Relaxed surfaces of Sc6IrO12 (R-3)

Miller indices refer to the conventional cell with roughly a = 9.3 Å, c = 8.8 Å. A slab's termination, or an adsorbate's site, needn't be the most stable one. Unless it was free, the lattice is the bulk crystal's, which may come from another functional.

A (0001) slab (4 Ir, 48 O and 24 Sc atoms, net moment 12 μB), relaxed in r2SCAN:
76
Lattice="9.2361 0 0 4.6181 7.9987 0 0 0 25.6873" pbc="T T F"
O 1.644 0.351 7.537
O 8.11 1.248 7.537
O 4.1 6.4 7.537
O 10.36 3.89 7.939
O 7.425 5.08 7.939
O 9.923 7.027 7.939
Ir 0 0 8.387
Sc 8.454 3.333 8.369
Sc 11.359 5.655 8.369
Sc 7.896 7.009 8.369
Sc 5.992 0.819 8.756
Sc 2.332 2.4 8.756
Sc 5.531 4.779 8.756
O 3.838 0.993 8.966
O 6.457 2.827 8.966
O 3.559 4.179 8.966
O 9.747 1.614 9.502
O 5.76 6.749 9.502
O 12.201 7.634 9.502
O 8.558 3.845 10.413
O 10.864 5.489 10.413
O 8.287 6.664 10.413
O 5.728 1.051 10.822
O 2.664 2.513 10.822
O 5.462 4.435 10.822
Sc 3.733 0.731 11.102
Sc 6.736 2.867 11.102
Sc 3.385 4.4 11.102
Ir 9.236 5.332 11.466
Sc 10.014 2.007 11.607
Sc 5.968 6.322 11.607
Sc 11.727 7.669 11.607
O 1.872 0.253 11.917
O 8.081 1.495 11.917
O 3.901 6.251 11.917
O 10.16 4.025 12.493
O 7.642 5.186 12.493
O 9.906 6.787 12.493
O 3.948 1.212 13.194
O 6.212 2.813 13.194
O 3.694 3.974 13.194
O 9.953 1.747 13.77
O 5.773 6.504 13.77
O 11.982 7.746 13.77
Sc 2.127 0.33 14.08
Sc 7.887 1.677 14.08
Sc 3.84 5.991 14.08
Ir 4.618 2.666 14.221
Sc 10.469 3.598 14.585
Sc 7.118 5.132 14.585
Sc 10.121 7.267 14.585
O 8.392 3.564 14.866
O 11.19 5.486 14.866
O 8.126 6.948 14.866
O 5.567 1.335 15.275
O 2.99 2.51 15.275
O 5.296 4.154 15.275
O 1.653 0.364 16.185
O 8.094 1.249 16.185
O 4.107 6.385 16.185
O 10.295 3.82 16.722
O 7.397 5.172 16.722
O 10.016 7.006 16.722
Sc 8.324 3.219 16.931
Sc 11.522 5.599 16.931
Sc 7.862 7.179 16.931
Ir 0 0 17.3
Sc 5.959 0.989 17.318
Sc 2.495 2.344 17.318
Sc 5.4 4.666 17.318
O 3.931 0.972 17.748
O 6.429 2.918 17.748
O 3.494 4.109 17.748
O 9.755 1.599 18.151
O 5.744 6.75 18.151
O 12.21 7.648 18.151
